Relaxed structures: CaMg5As4

Biaxial strain was applied to CaMg5As4 in the (0001) plane. Positive strain is tensile. Indices refer to the conventional cell of the ordered crystal (P-3m1). The atoms and the rest of the lattice relaxed, so that the only stress is the imposed one.

CaMg5As4 (P-3m1), relaxed in PBEsol (Quantum ESPRESSO):
{"group": "P-3m1", "cell": {"a": 4.3, "c": 13.724}, "sites": [["As", "2d", "1/3", "2/3", 0.389], ["As", "2d", "1/3", "2/3", 0.8728], ["Ca", "1a", 0, 0, 0], ["Mg", "1b", 0, 0, 0.5], ["Mg", "2d", "1/3", "2/3", 0.1889], ["Mg", "2d", "1/3", "2/3", 0.673]]}

CaMg5As4 (P-3m1), relaxed in LDA (VASP):
{"group": "P-3m1", "cell": {"a": 4.257, "c": 13.576}, "sites": [["As", "2d", "1/3", "2/3", 0.3889], ["As", "2d", "1/3", "2/3", 0.8733], ["Ca", "1a", 0, 0, 0], ["Mg", "1b", 0, 0, 0.5], ["Mg", "2d", "1/3", "2/3", 0.1884], ["Mg", "2d", "1/3", "2/3", 0.6733]]}

CaMg5As4 (P-3m1), -1% biaxial strain in the (0001) plane, relaxed in HSE06 (VASP):
{"group": "P-3m1", "cell": {"a": 4.261, "c": 13.909}, "sites": [["As", "2d", "1/3", "2/3", 0.3884], ["As", "2d", "1/3", "2/3", 0.8699], ["Ca", "1a", 0, 0, 0], ["Mg", "1b", 0, 0, 0.5], ["Mg", "2d", "1/3", "2/3", 0.1907], ["Mg", "2d", "1/3", "2/3", 0.6726]]}

CaMg5As4 (P-3m1), -1% biaxial strain in the (0001) plane, relaxed in PBEsol (Quantum ESPRESSO):
{"group": "P-3m1", "cell": {"a": 4.257, "c": 13.809}, "sites": [["As", "2d", "1/3", "2/3", 0.3892], ["As", "2d", "1/3", "2/3", 0.8727], ["Ca", "1a", 0, 0, 0], ["Mg", "1b", 0, 0, 0.5], ["Mg", "2d", "1/3", "2/3", 0.1895], ["Mg", "2d", "1/3", "2/3", 0.6737]]}

CaMg5As4 (P-3m1), -1% biaxial strain in the (0001) plane, relaxed in r2SCAN (VASP):
{"group": "P-3m1", "cell": {"a": 4.258, "c": 13.926}, "sites": [["As", "2d", "1/3", "2/3", 0.3876], ["As", "2d", "1/3", "2/3", 0.8698], ["Ca", "1a", 0, 0, 0], ["Mg", "1b", 0, 0, 0.5], ["Mg", "2d", "1/3", "2/3", 0.1904], ["Mg", "2d", "1/3", "2/3", 0.6729]]}

CaMg5As4 (P-3m1), -1% biaxial strain in the (0001) plane, relaxed in LDA (VASP):
{"group": "P-3m1", "cell": {"a": 4.215, "c": 13.661}, "sites": [["As", "2d", "1/3", "2/3", 0.389], ["As", "2d", "1/3", "2/3", 0.8732], ["Ca", "1a", 0, 0, 0], ["Mg", "1b", 0, 0, 0.5], ["Mg", "2d", "1/3", "2/3", 0.1891], ["Mg", "2d", "1/3", "2/3", 0.6739]]}

CaMg5As4 (P-3m1), +1% biaxial strain in the (0001) plane, relaxed in HSE06 (VASP):
{"group": "P-3m1", "cell": {"a": 4.347, "c": 13.751}, "sites": [["As", "2d", "1/3", "2/3", 0.3881], ["As", "2d", "1/3", "2/3", 0.8698], ["Ca", "1a", 0, 0, 0], ["Mg", "1b", 0, 0, 0.5], ["Mg", "2d", "1/3", "2/3", 0.1896], ["Mg", "2d", "1/3", "2/3", 0.6714]]}

CaMg5As4 (P-3m1), +1% biaxial strain in the (0001) plane, relaxed in PBEsol (Quantum ESPRESSO):
{"group": "P-3m1", "cell": {"a": 4.343, "c": 13.637}, "sites": [["As", "2d", "1/3", "2/3", 0.389], ["As", "2d", "1/3", "2/3", 0.8728], ["Ca", "1a", 0, 0, 0], ["Mg", "1b", 0, 0, 0.5], ["Mg", "2d", "1/3", "2/3", 0.1883], ["Mg", "2d", "1/3", "2/3", 0.6723]]}

CaMg5As4 (P-3m1), +1% biaxial strain in the (0001) plane, relaxed in r2SCAN (VASP):
{"group": "P-3m1", "cell": {"a": 4.344, "c": 13.774}, "sites": [["As", "2d", "1/3", "2/3", 0.3873], ["As", "2d", "1/3", "2/3", 0.8698], ["Ca", "1a", 0, 0, 0], ["Mg", "1b", 0, 0, 0.5], ["Mg", "2d", "1/3", "2/3", 0.1894], ["Mg", "2d", "1/3", "2/3", 0.6718]]}

CaMg5As4 (P-3m1), +1% biaxial strain in the (0001) plane, relaxed in LDA (VASP):
{"group": "P-3m1", "cell": {"a": 4.3, "c": 13.489}, "sites": [["As", "2d", "1/3", "2/3", 0.3888], ["As", "2d", "1/3", "2/3", 0.8734], ["Ca", "1a", 0, 0, 0], ["Mg", "1b", 0, 0, 0.5], ["Mg", "2d", "1/3", "2/3", 0.1878], ["Mg", "2d", "1/3", "2/3", 0.6725]]}

CaMg5As4 (P-3m1), +2% biaxial strain in the (0001) plane, relaxed in HSE06 (VASP):
{"group": "P-3m1", "cell": {"a": 4.39, "c": 13.671}, "sites": [["As", "2d", "1/3", "2/3", 0.388], ["As", "2d", "1/3", "2/3", 0.8699], ["Ca", "1a", 0, 0, 0], ["Mg", "1b", 0, 0, 0.5], ["Mg", "2d", "1/3", "2/3", 0.1891], ["Mg", "2d", "1/3", "2/3", 0.6707]]}

CaMg5As4 (P-3m1), +2% biaxial strain in the (0001) plane, relaxed in PBEsol (Quantum ESPRESSO):
{"group": "P-3m1", "cell": {"a": 4.386, "c": 13.548}, "sites": [["As", "2d", "1/3", "2/3", 0.389], ["As", "2d", "1/3", "2/3", 0.8729], ["Ca", "1a", 0, 0, 0], ["Mg", "1b", 0, 0, 0.5], ["Mg", "2d", "1/3", "2/3", 0.1877], ["Mg", "2d", "1/3", "2/3", 0.6715]]}

CaMg5As4 (P-3m1), +2% biaxial strain in the (0001) plane, relaxed in r2SCAN (VASP):
{"group": "P-3m1", "cell": {"a": 4.387, "c": 13.698}, "sites": [["As", "2d", "1/3", "2/3", 0.3873], ["As", "2d", "1/3", "2/3", 0.8699], ["Ca", "1a", 0, 0, 0], ["Mg", "1b", 0, 0, 0.5], ["Mg", "2d", "1/3", "2/3", 0.1889], ["Mg", "2d", "1/3", "2/3", 0.6712]]}

CaMg5As4 (P-3m1), +2% biaxial strain in the (0001) plane, relaxed in LDA (VASP):
{"group": "P-3m1", "cell": {"a": 4.342, "c": 13.4}, "sites": [["As", "2d", "1/3", "2/3", 0.3887], ["As", "2d", "1/3", "2/3", 0.8735], ["Ca", "1a", 0, 0, 0], ["Mg", "1b", 0, 0, 0.5], ["Mg", "2d", "1/3", "2/3", 0.1871], ["Mg", "2d", "1/3", "2/3", 0.6718]]}

CaMg5As4 (P-3m1), +2% biaxial strain in the (0001) plane, other dimensions held, relaxed in HSE06 (VASP):
{"group": "P-3m1", "cell": {"a": 4.39, "c": 13.83}, "sites": [["As", "2d", "1/3", "2/3", 0.3875], ["As", "2d", "1/3", "2/3", 0.8693], ["Ca", "1a", 0, 0, 0], ["Mg", "1b", 0, 0, 0.5], ["Mg", "2d", "1/3", "2/3", 0.1895], ["Mg", "2d", "1/3", "2/3", 0.6712]]}

CaMg5As4 (P-3m1), +2% biaxial strain in the (0001) plane, other dimensions held, relaxed in PBEsol (Quantum ESPRESSO):
{"group": "P-3m1", "cell": {"a": 4.386, "c": 13.724}, "sites": [["As", "2d", "1/3", "2/3", 0.3884], ["As", "2d", "1/3", "2/3", 0.8722], ["Ca", "1a", 0, 0, 0], ["Mg", "1b", 0, 0, 0.5], ["Mg", "2d", "1/3", "2/3", 0.1882], ["Mg", "2d", "1/3", "2/3", 0.6721]]}

CaMg5As4 (P-3m1), +2% biaxial strain in the (0001) plane, other dimensions held, relaxed in r2SCAN (VASP):
{"group": "P-3m1", "cell": {"a": 4.387, "c": 13.85}, "sites": [["As", "2d", "1/3", "2/3", 0.3868], ["As", "2d", "1/3", "2/3", 0.8694], ["Ca", "1a", 0, 0, 0], ["Mg", "1b", 0, 0, 0.5], ["Mg", "2d", "1/3", "2/3", 0.1892], ["Mg", "2d", "1/3", "2/3", 0.6717]]}

CaMg5As4 (P-3m1), +2% biaxial strain in the (0001) plane, other dimensions held, relaxed in LDA (VASP):
{"group": "P-3m1", "cell": {"a": 4.342, "c": 13.577}, "sites": [["As", "2d", "1/3", "2/3", 0.3881], ["As", "2d", "1/3", "2/3", 0.8728], ["Ca", "1a", 0, 0, 0], ["Mg", "1b", 0, 0, 0.5], ["Mg", "2d", "1/3", "2/3", 0.1876], ["Mg", "2d", "1/3", "2/3", 0.6724]]}
